Relaxed structures from a DFT study of Mn at the Σ9 (221)[1-10] symmetric tilt grain boundary in fcc Cu

They can include metastable forms and reference structures, such as a clean host or a free molecule. Learned potentials proposed many of the starting structures, and made any amorphous part.

A slab (Cu159Mn, net moment 4.7 μB), relaxed in r2SCAN with the first 24 atoms held:
160
Lattice="5.0567 7.5851 0 -5.0567 7.5851 0 0 0 36.21" pbc="T T F"
Cu -3.795 8.882 16.549
Cu -1.267 8.882 16.549
Cu 1.262 8.882 16.549
Cu 3.79 8.882 16.549
Cu -2.531 6.708 17.066
Cu -0.002 6.707 17.066
Cu 2.526 6.708 17.066
Cu -0.002 14.293 17.066
Cu -1.267 4.665 17.564
Cu 1.262 4.665 17.564
Cu -1.267 12.25 17.564
Cu 1.262 12.25 17.564
Cu -0.002 0.872 18.65
Cu -2.531 8.457 18.65
Cu -0.002 8.457 18.65
Cu 2.526 8.457 18.65
Cu -1.267 2.915 19.148
Cu 1.262 2.915 19.148
Cu -1.267 10.5 19.148
Cu 1.262 10.5 19.148
Cu -2.531 5.089 19.665
Cu -0.002 5.089 19.665
Cu 2.526 5.089 19.665
Cu -0.002 12.674 19.665
Cu -2.526 6.701 6.481
Cu 0.003 6.701 6.48
Cu 2.531 6.701 6.481
Cu 0.003 14.286 6.481
Cu -1.261 4.63 6.991
Cu 1.267 4.63 6.991
Cu -1.262 12.215 6.991
Cu 1.267 12.215 6.991
Cu 0.003 2.544 7.544
Cu -2.526 10.129 7.544
Cu 0.003 10.129 7.544
Cu 2.531 10.129 7.544
Cu -3.79 8.056 8.107
Cu -1.261 8.056 8.107
Cu 1.267 8.056 8.107
Cu 3.795 8.056 8.107
Cu -2.525 5.918 8.774
Cu 0.003 5.918 8.774
Cu 2.531 5.918 8.774
Cu 0.003 13.503 8.775
Cu -1.262 3.784 9.338
Cu 1.267 3.784 9.338
Cu -1.262 11.369 9.338
Cu 1.266 11.369 9.338
Cu 0.003 1.676 9.927
Cu -2.526 9.261 9.927
Cu 0.003 9.261 9.927
Cu 2.531 9.261 9.927
Cu -3.791 7.175 10.537
Cu -1.262 7.175 10.536
Cu 1.266 7.175 10.537
Cu 3.794 7.175 10.537
Cu -2.528 5.055 11.121
Cu 0.001 5.055 11.121
Cu 2.529 5.055 11.121
Cu 0.001 12.64 11.121
Cu -1.264 2.941 11.71
Cu 1.265 2.941 11.711
Cu -1.264 10.526 11.711
Cu 1.264 10.526 11.711
Cu 0 0.848 12.33
Cu -2.528 8.433 12.33
Cu 0 8.433 12.33
Cu 2.529 8.433 12.33
Cu -3.792 6.33 12.911
Cu -1.263 6.33 12.911
Cu 1.265 6.33 12.911
Cu 3.793 6.33 12.911
Cu -2.528 4.203 13.486
Cu 0 4.203 13.486
Cu 2.528 4.203 13.486
Cu 0 11.788 13.486
Cu -1.264 2.109 14.117
Cu 1.264 2.109 14.117
Cu -1.264 9.694 14.117
Cu 1.264 9.694 14.117
Cu -0.001 0.018 14.721
Cu -2.529 7.603 14.721
Cu -0.001 7.602 14.721
Cu 2.527 7.603 14.721
Cu -1.265 5.471 15.246
Cu 1.263 5.471 15.246
Cu -1.265 13.056 15.247
Cu 1.263 13.056 15.247
Cu -0.001 3.353 15.889
Cu -2.529 10.938 15.889
Cu -0.001 10.938 15.889
Cu 2.528 10.938 15.889
Cu -3.794 7.144 20.323
Cu -1.265 7.144 20.322
Cu 1.264 7.144 20.323
Cu 3.792 7.145 20.325
Cu -0.002 1.678 20.967
Cu -2.53 9.263 20.968
Cu 0 9.263 20.968
Cu 2.528 9.264 20.967
Cu -1.265 3.81 21.493
Cu 1.263 3.81 21.494
Cu -1.265 11.394 21.493
Cu 1.263 11.395 21.493
Cu -2.528 5.901 22.097
Cu 0.001 5.901 22.097
Cu 2.529 5.9 22.098
Cu -0.001 13.485 22.098
Cu -3.794 7.995 22.726
Cu -1.264 7.996 22.722
Cu 1.266 7.995 22.725
Cu 3.793 7.996 22.729
Cu 0 2.537 23.303
Cu -2.528 10.121 23.305
Cu 0.001 10.122 23.305
Cu 2.53 10.122 23.303
Cu -1.264 4.642 23.884
Cu 1.264 4.64 23.885
Cu -1.264 12.222 23.884
Cu 1.265 12.225 23.885
Cu -2.527 6.737 24.5
Cu 0 6.737 24.5
Cu 2.53 6.731 24.503
Cu -0.001 14.316 24.503
Cu -3.794 8.844 25.09
Cu -1.263 8.846 25.093
Cu 1.267 8.844 25.089
Cu 3.793 8.845 25.096
Cu 0 3.381 25.677
Cu -2.527 10.964 25.68
Cu 0.003 10.964 25.68
Cu 2.532 10.967 25.677
Cu -1.261 5.476 26.281
Cu 1.262 5.472 26.28
Cu -1.261 13.049 26.285
Cu 1.272 13.057 26.28
Cu -2.526 7.58 26.88
Cu 0.003 7.58 26.88
Cu 2.533 7.569 26.88
Cu 0.001 15.154 26.88
Cu -1.261 2.12 27.441
Cu 1.265 2.118 27.43
Cu 1.27 9.703 27.43
Cu -1.261 9.718 27.463
Cu -2.515 4.268 28.099
Cu -0.007 4.268 28.099
Cu 2.52 4.254 28.101
Cu 0.015 11.839 28.1
Cu -3.79 6.327 28.672
Cu -1.261 6.347 28.672
Cu 1.268 6.327 28.672
Cu 3.796 6.307 28.681
Cu -0.004 0.816 29.226
Cu -2.532 8.427 29.23
Cu 0.011 8.427 29.23
Cu 2.54 8.402 29.226
Cu -1.261 2.9 29.734
Cu 1.218 2.898 29.721
Cu 1.318 10.483 29.721
Mn -1.261 10.595 29.951
